Relaxed surfaces of Ni4N (Pm-3m)

Miller indices refer to the conventional cell with roughly a = 3.7 Å. A slab's termination, or an adsorbate's site, needn't be the most stable one. Unless it was free, the lattice is the bulk crystal's, which may come from another functional.

A (100) slab (4 N and 16 Ni atoms, net moment 3.3 μB), relaxed in r2SCAN with the first 10 atoms held:
20
Lattice="3.694 0 0 0 3.694 0 0 0 26.9676" pbc="T T F"
Ni 1.847 0 10.689
Ni 0 1.847 10.689
N 1.847 1.847 10.71
Ni 0 0 12.559
Ni 1.847 1.847 12.559
Ni 1.847 0 14.429
Ni 0 1.847 14.429
N 1.847 1.847 14.408
Ni 0 0 16.268
Ni 1.847 1.847 16.268
N 1.847 1.847 6.916
Ni 1.847 0 7.134
Ni 0 1.847 7.134
Ni 1.847 1.847 8.841
Ni 0 0 8.885
Ni 1.847 0 18.091
Ni 0 1.847 18.091
N 1.847 1.847 18.149
Ni 0 0 19.87
Ni 1.847 1.847 19.946

A (100) slab (4 N and 16 Ni atoms, net moment 2.9 μB), relaxed in r2SCAN with the first 10 atoms held:
20
Lattice="3.694 0 0 0 3.694 0 0 0 26.9777" pbc="T T F"
Ni 0 0 10.699
Ni 1.847 1.847 10.699
N 1.847 1.847 12.549
Ni 1.847 0 12.569
Ni 0 1.847 12.569
Ni 0 0 14.408
Ni 1.847 1.847 14.408
Ni 1.847 0 16.248
Ni 0 1.847 16.248
N 1.847 1.847 16.268
Ni 1.847 1.847 7.008
Ni 0 0 7.084
N 1.847 1.847 8.83
Ni 1.847 0 8.86
Ni 0 1.847 8.86
Ni 0 0 18.076
Ni 1.847 1.847 18.133
Ni 1.847 0 19.865
Ni 0 1.847 19.865
N 1.847 1.847 20.044

A (111) slab (10 N and 40 Ni atoms, net moment 3.9 μB), relaxed in r2SCAN:
50
Lattice="5.2242 0 0 0 9.0734 0 0 0 24.6523" pbc="T T F"
N 0 0.065 7.319
Ni 0 1.611 8.035
Ni 1.224 8.121 7.996
Ni 4.001 8.121 7.996
Ni 0 5.901 8.147
Ni 2.612 1.549 8.209
Ni 1.43 3.854 8.17
Ni 3.794 3.854 8.17
Ni 2.612 5.878 8.185
N 2.612 7.556 9.048
N 0 3.103 9.087
Ni 0 0.062 10.138
Ni 2.612 0.001 10.157
Ni 1.264 2.3 10.243
Ni 3.96 2.3 10.243
Ni 2.612 4.557 10.177
Ni 1.314 6.894 10.242
Ni 3.91 6.894 10.242
Ni 0 4.549 10.259
N 2.612 1.535 11.225
N 0 6.088 11.255
Ni 1.314 0.791 12.325
Ni 3.91 0.791 12.325
Ni 0 3.058 12.326
Ni 2.612 3.058 12.326
Ni 1.314 5.324 12.327
Ni 3.91 5.324 12.327
Ni 0 7.594 12.326
Ni 2.612 7.594 12.326
N 0 0.027 13.398
N 2.612 4.58 13.427
Ni 0 1.566 14.393
Ni 1.264 3.815 14.41
Ni 3.96 3.815 14.41
Ni 1.314 8.294 14.41
Ni 3.91 8.294 14.41
Ni 2.612 1.558 14.475
Ni 0 6.053 14.515
Ni 2.612 6.114 14.495
N 0 3.012 15.565
N 2.612 7.633 15.604
Ni 2.612 4.566 16.443
Ni 0 0.214 16.505
Ni 2.612 0.237 16.467
Ni 1.43 2.261 16.482
Ni 3.794 2.261 16.482
Ni 0 4.504 16.618
Ni 1.224 7.067 16.657
Ni 4.001 7.067 16.657
N 0 6.05 17.333

A (211) slab (14 N and 56 Ni atoms, net moment 8.2 μB), relaxed in r2SCAN with the first 24 atoms held:
70
Lattice="8.2873 0 0 -1.6466 8.0943 0 0 0 24.5438" pbc="T T F"
Ni 5.817 0.34 10.763
Ni 7.464 2.361 10.757
Ni 0.85 4.388 10.763
Ni 2.524 6.414 10.769
Ni 3.348 0.681 11.524
N 7.482 0.679 11.519
Ni 4.994 2.702 11.517
N 2.506 4.724 11.515
Ni 6.641 4.723 11.511
Ni 0.027 6.749 11.517
Ni 0.85 1.016 12.272
Ni 2.524 3.042 12.278
Ni 4.171 5.063 12.272
Ni 5.817 7.084 12.266
N 2.506 1.353 13.024
Ni 6.641 1.351 13.02
Ni 0.027 3.377 13.026
Ni 1.701 5.404 13.033
N 5.836 5.402 13.029
Ni 3.348 7.424 13.026
Ni 4.171 1.691 13.781
Ni 5.817 3.712 13.775
Ni -0.796 5.739 13.781
Ni 0.878 7.765 13.787
Ni 5.001 2.167 7.263
Ni 2.899 1.165 7.495
N 1.52 2.361 7.518
N 4.603 3.879 7.595
Ni 0.555 0.963 7.939
Ni 2.832 3.518 7.856
Ni 4.098 5.522 8.029
Ni 5.571 7.282 8.121
Ni 3.19 7.744 8.337
Ni 0.339 3.354 8.537
N -0.912 7.339 8.456
Ni 1.752 5.546 8.602
Ni 6.63 1.406 8.668
Ni 5.759 3.818 9.042
Ni -0.698 5.716 9.229
Ni 0.792 7.65 9.226
Ni 4.205 1.808 9.444
N 7.452 4.008 9.889
N 4.116 0 9.968
Ni 1.77 2.054 9.996
Ni 3.498 4.092 10.097
Ni 5.028 6.122 10.093
Ni -1.472 8.065 10.122
Ni 1.543 2.05 14.468
Ni 3.345 4.035 14.5
Ni 4.971 6.138 14.492
Ni -1.633 8.076 14.537
N 5.856 2.011 14.601
N 0.846 6.065 14.557
Ni 2.573 6.402 15.119
Ni 5.802 0.336 15.328
Ni 7.501 2.425 15.305
Ni 0.652 4.398 15.361
Ni 3.374 0.827 15.927
Ni 4.899 2.751 16.007
Ni 6.573 4.651 15.952
N 0.845 2.715 16.113
N 4.172 6.796 16.205
Ni 0.259 6.762 16.258
Ni 2.605 3.086 16.53
Ni 4.136 4.941 16.55
Ni 1.106 0.989 16.654
Ni 5.957 6.845 16.651
Ni 1.852 5.208 17.325
Ni 2.78 7.35 17.266
N -0.901 7.536 17.316

A (210) slab (8 N and 32 Ni atoms, net moment 2.7 μB), relaxed in r2SCAN with the first 13 atoms held:
40
Lattice="3.694 0 0 0 8.2873 0 0 0 27.2025" pbc="T T F"
Ni 1.847 0 11.936
N 1.847 4.153 11.941
Ni 0 4.171 11.95
Ni 0 1.674 12.77
Ni 1.847 5.817 12.77
Ni 1.847 3.348 13.604
Ni 0 7.464 13.59
N 1.847 7.482 13.599
Ni 1.847 0.85 14.423
Ni 0 4.994 14.423
N 1.847 2.506 15.248
Ni 1.847 6.641 15.243
Ni 0 2.524 15.257
Ni 1.847 7.095 7.3
Ni 0 0.037 8.038
Ni 1.847 3.859 8.152
N 1.847 5.683 8.46
Ni 1.847 1.47 8.559
Ni 0 5.731 8.608
Ni 0 3.211 9.432
Ni 1.847 7.385 9.635
N 1.847 0.838 10.273
Ni 1.847 5.03 10.308
Ni 0 0.908 10.381
Ni 1.847 2.502 11.112
Ni 0 6.634 11.135
Ni 0 0.003 16.083
Ni 1.847 4.167 16.1
Ni 1.847 1.618 16.893
N 1.847 5.842 16.895
Ni 0 5.867 16.904
Ni 0 3.336 17.651
Ni 1.847 7.479 17.872
Ni 0 0.853 18.534
N 1.847 0.85 18.603
Ni 1.847 5.007 18.611
Ni 1.847 2.598 19.173
Ni 0 6.57 19.165
Ni 0 4.146 20.032
N 1.847 4.103 20.193

A (100) slab (16 N and 64 Ni atoms, net moment 10.6 μB), relaxed in r2SCAN:
80
Lattice="3.694 0 0 0 14.7762 0 0 0 28.817" pbc="T T F"
Ni 1.847 9.95 7.035
Ni 0 14.297 7.087
Ni 0 11.335 7.214
Ni 1.847 12.731 7.158
Ni 1.847 0.036 8.726
N 1.847 5.519 8.694
N 1.847 9.193 8.698
Ni 0 1.752 8.836
N 1.847 1.875 8.769
Ni 0 9.226 8.837
Ni 0 5.532 8.906
Ni 1.847 7.351 8.893
Ni 1.847 3.688 8.968
N 1.847 12.961 8.984
Ni 0 12.984 9.106
Ni 1.847 11.094 9.165
Ni 1.847 5.572 10.62
Ni 1.847 1.806 10.653
Ni 0 3.664 10.656
Ni 0 7.393 10.676
Ni 1.847 9.16 10.67
Ni 0 0.051 10.771
Ni 0 11.04 10.818
Ni 1.847 12.963 10.818
Ni 1.847 3.686 12.432
N 1.847 1.837 12.549
Ni 0 1.881 12.541
Ni 0 5.509 12.48
N 1.847 5.532 12.486
Ni 1.847 7.376 12.497
N 1.847 9.218 12.538
Ni 1.847 0 12.578
Ni 0 9.223 12.59
Ni 1.847 11.061 12.575
Ni 0 12.908 12.618
N 1.847 12.924 12.661
Ni 1.847 5.53 14.33
Ni 1.847 1.836 14.401
Ni 0 3.687 14.371
Ni 0 7.375 14.377
Ni 1.847 9.224 14.416
Ni 0 11.075 14.446
Ni 0 14.763 14.44
Ni 1.847 12.918 14.487
Ni 0 1.834 16.227
Ni 1.847 3.673 16.242
Ni 0 5.52 16.199
N 1.847 5.536 16.156
Ni 1.847 7.388 16.239
N 1.847 1.829 16.279
N 1.847 9.225 16.268
Ni 0 9.269 16.276
Ni 0 12.897 16.337
N 1.847 12.92 16.331
Ni 1.847 14.764 16.32
Ni 1.847 11.074 16.385
Ni 0 3.652 17.999
Ni 1.847 5.575 17.999
Ni 0 7.439 18.045
Ni 0 0.005 18.141
Ni 1.847 1.772 18.147
Ni 1.847 9.194 18.164
Ni 0 11.052 18.161
Ni 1.847 12.96 18.197
Ni 1.847 3.706 19.652
Ni 0 5.596 19.711
N 1.847 5.573 19.833
Ni 1.847 11.076 19.849
Ni 0 12.92 19.911
Ni 1.847 14.739 19.924
Ni 0 1.837 19.98
Ni 0 9.14 19.98
N 1.847 9.263 20.048
N 1.847 1.804 20.119
Ni 1.847 7.424 20.091
N 1.847 12.907 20.123
Ni 0 3.947 21.603
Ni 1.847 5.343 21.659
Ni 0 6.909 21.73
Ni 1.847 2.561 21.782
